Relaxed surfaces of MoNb3Zr2B12 (P6/mmm)

Miller indices refer to the conventional cell with roughly a = 3.1 Å, c = 20.2 Å. A slab's termination, or an adsorbate's site, needn't be the most stable one. Unless it was free, the lattice is the bulk crystal's, which may come from another functional.

A (10-16) slab (60 B, 5 Mo, 15 Nb and 10 Zr atoms), relaxed in r2SCAN:
90
Lattice="3.1191 0 0 0 25.9249 0 0 0 24.3336" pbc="T T F"
B 1.56 3.248 7.584
B 1.56 12.07 7.593
B 0 24.9 7.649
B 0 7.833 7.673
B 0 16.662 7.745
B 1.56 20.89 7.762
Zr 0 5.247 7.889
Zr 0 14.064 7.911
Nb 1.56 0.813 8.018
B 0 2.682 8.028
B 1.56 7.206 8.045
Nb 1.56 9.63 8.032
B 0 11.493 8.029
B 0 20.268 7.975
B 1.56 24.326 8.043
B 1.56 16.036 8.104
Nb 1.56 18.477 8.138
Mo 0 22.599 8.212
B 0 1.566 9.653
B 1.56 6.048 9.67
B 0 10.351 9.662
B 1.56 14.84 9.686
B 1.56 23.276 9.743
B 0 19.132 9.758
Zr 1.56 3.525 10.043
Zr 1.56 12.318 10.05
Nb 0 7.91 10.054
Nb 0 16.72 10.134
Mo 1.56 20.895 10.148
Nb 0 25.069 10.062
B 1.56 1 10.347
B 0 5.479 10.371
B 1.56 9.772 10.353
B 0 14.269 10.387
B 1.56 18.539 10.441
B 0 22.672 10.416
B 0 4.354 11.844
B 1.56 8.635 11.795
B 0 13.124 11.847
B 1.56 17.382 11.828
B 0 21.528 11.809
B 1.56 25.792 11.796
Nb 1.56 23.353 12.143
Zr 0 1.819 12.163
Nb 1.56 6.208 12.167
Zr 0 10.596 12.171
Nb 1.56 14.987 12.191
Mo 0 19.17 12.167
B 1.56 3.78 12.539
B 0 8.061 12.49
B 1.56 12.548 12.537
B 0 16.812 12.524
B 1.56 20.959 12.506
B 0 25.216 12.486
B 0 15.668 13.918
B 1.56 19.801 13.893
B 0 24.071 13.947
B 1.56 2.643 13.981
B 0 6.936 13.962
B 1.56 11.415 13.986
Mo 1.56 17.445 14.185
Nb 0 21.62 14.2
Zr 1.56 0.097 14.284
Nb 0 4.505 14.28
Zr 1.56 8.89 14.291
Nb 0 13.271 14.271
B 1.56 15.065 14.591
B 0 19.209 14.576
B 1.56 23.5 14.647
B 0 2.065 14.672
B 1.56 6.367 14.663
B 0 10.849 14.681
Mo 0 15.742 16.122
Nb 1.56 19.863 16.196
B 1.56 22.304 16.23
B 0 0.922 16.304
Nb 1.56 2.785 16.301
B 1.56 5.21 16.289
B 0 9.733 16.306
Nb 1.56 11.603 16.315
B 1.56 14.014 16.291
Zr 0 7.168 16.444
B 0 18.072 16.358
Zr 0 24.276 16.422
B 1.56 17.45 16.572
B 0 21.678 16.589
B 1.56 0.345 16.741
B 0 4.582 16.66
B 0 13.44 16.685
B 1.56 9.167 16.75

A (0001) slab (12 B, 1 Mo, 3 Nb and 2 Zr atoms), relaxed in r2SCAN with the first 9 atoms held:
18
Lattice="3.1191 0 0 -1.5596 2.7012 0 0 0 33.6354" pbc="T T F"
B 1.56 0.9 12.4
B 0 1.801 12.4
Zr 0 0 14.174
B 1.56 0.9 15.954
B 0 1.801 15.954
Nb 0 0 17.617
B 1.56 0.9 19.28
B 0 1.801 19.28
Zr 0 0 21.06
Mo 0 0 7.705
B 1.56 0.9 9.052
B 0 1.801 9.052
Nb 0 0 10.713
B 1.56 0.9 22.843
B 0 1.801 22.843
Nb 0 0 24.481
B 1.56 0.9 26.117
B 0 1.801 26.117

A (1 1 -2 12) slab (108 B, 9 Mo, 27 Nb and 18 Zr atoms), relaxed in r2SCAN:
162
Lattice="5.4024 0 0 0 27.5619 0 0 0 24.3884" pbc="T T F"
B 0.831 4.636 7.612
B 4.571 4.636 7.612
Zr 0 7.055 7.599
B 0.832 13.987 7.619
B 4.57 13.987 7.619
Zr 0 16.415 7.629
B 0.845 0.09 7.68
B 4.558 0.09 7.68
Nb 0 2.332 7.747
B 0.848 9.476 7.717
B 4.554 9.476 7.717
Nb 0 11.678 7.751
B 0.846 18.837 7.787
B 4.557 18.837 7.787
B 0.85 23.329 7.797
B 4.552 23.329 7.797
Nb 0 21.062 7.904
Mo 0 25.464 7.984
B 1.815 3.547 8.545
B 3.588 3.547 8.545
B 1.815 12.884 8.549
B 3.588 12.884 8.549
B 1.812 8.331 8.606
B 3.59 8.331 8.606
B 1.819 17.679 8.643
B 3.584 17.679 8.643
B 1.846 22.198 8.613
B 3.557 22.198 8.613
B 1.833 26.592 8.623
B 3.569 26.592 8.623
Nb 2.701 1.262 8.75
Zr 2.701 5.96 8.685
Zr 2.701 15.305 8.696
Nb 2.701 10.611 8.756
Nb 2.701 19.985 8.867
Mo 2.701 24.379 8.916
Nb 0 0.238 9.942
B 0.9 2.523 9.858
B 4.503 2.523 9.858
Zr 0 4.904 9.923
B 0.9 7.276 9.881
B 4.502 7.276 9.881
Nb 0 9.547 9.944
B 0.899 11.847 9.861
B 4.504 11.847 9.861
Zr 0 14.234 9.928
B 0.899 16.608 9.898
B 4.503 16.608 9.898
B 0.924 25.58 9.939
B 4.479 25.58 9.939
Nb 0 18.906 10.022
B 0.909 21.172 9.977
B 4.493 21.172 9.977
Mo 0 23.364 10.021
B 1.804 1.454 11.002
B 3.598 1.454 11.002
Zr 2.701 3.825 11.023
B 1.809 6.203 11.046
B 3.594 6.203 11.046
Nb 2.701 8.488 11.016
B 1.807 10.767 11
B 3.595 10.767 11
Zr 2.701 13.147 11.027
B 1.808 15.524 11.05
B 3.594 15.524 11.05
Nb 2.701 26.737 11.042
Nb 2.701 17.824 11.074
B 1.808 20.069 11.08
B 3.594 20.069 11.08
Mo 2.701 22.265 11.109
B 1.805 24.484 11.059
B 3.597 24.484 11.059
B 0.906 0.403 12.173
B 4.496 0.403 12.173
Zr 0 2.774 12.198
B 0.906 5.151 12.219
B 4.496 5.151 12.219
Nb 0 7.427 12.194
B 0.906 9.704 12.17
B 4.496 9.704 12.17
Zr 0 12.081 12.19
B 0.906 14.452 12.215
B 4.496 14.452 12.215
Nb 0 16.743 12.212
B 0.904 18.985 12.203
B 4.499 18.985 12.203
Mo 0 21.208 12.194
B 0.904 23.431 12.185
B 4.499 23.431 12.185
Nb 0 25.674 12.176
B 1.809 8.652 13.342
B 3.594 8.652 13.342
Nb 2.701 15.679 13.346
B 1.805 17.932 13.329
B 3.597 17.932 13.329
Mo 2.701 20.151 13.279
B 1.808 22.347 13.309
B 3.594 22.347 13.309
Nb 2.701 24.592 13.314
B 1.808 26.893 13.339
B 3.594 26.893 13.339
Zr 2.701 1.708 13.362
B 1.807 4.088 13.388
B 3.595 4.088 13.388
Nb 2.701 6.366 13.373
Zr 2.701 11.03 13.366
B 1.804 13.401 13.387
B 3.598 13.401 13.387
Nb 0 5.308 14.445
Nb 0 14.617 14.447
B 0.924 16.837 14.449
B 4.479 16.837 14.449
Mo 0 19.052 14.368
B 0.909 21.244 14.411
B 4.493 21.244 14.411
Nb 0 23.511 14.366
Zr 0 0.621 14.46
B 0.899 3.008 14.527
B 4.504 3.008 14.527
B 0.9 7.579 14.507
B 4.502 7.579 14.507
Zr 0 9.95 14.465
B 0.9 12.332 14.531
B 4.503 12.332 14.531
B 0.899 25.808 14.491
B 4.503 25.808 14.491
Mo 2.701 18.038 15.472
Nb 2.701 22.432 15.522
Nb 2.701 4.243 15.633
Nb 2.701 13.593 15.639
Zr 2.701 8.894 15.704
B 1.819 24.737 15.746
B 3.584 24.737 15.746
Zr 2.701 27.112 15.693
B 1.815 1.971 15.839
B 3.588 1.971 15.839
B 1.812 6.523 15.782
B 3.59 6.523 15.782
B 1.815 11.308 15.844
B 3.588 11.308 15.844
B 1.833 15.824 15.765
B 3.569 15.824 15.765
B 1.846 20.218 15.776
B 3.557 20.218 15.776
Mo 0 16.953 16.405
Nb 0 21.354 16.485
Nb 0 3.177 16.637
Nb 0 12.522 16.642
B 0.85 19.087 16.591
B 4.552 19.087 16.591
B 0.846 23.58 16.601
B 4.557 23.58 16.601
B 0.848 5.379 16.672
B 4.554 5.379 16.672
B 0.845 14.764 16.708
B 4.558 14.764 16.708
B 0.832 0.868 16.769
B 4.57 0.868 16.769
Zr 0 7.8 16.789
B 0.831 10.219 16.777
B 4.571 10.219 16.777
Zr 0 26.002 16.759
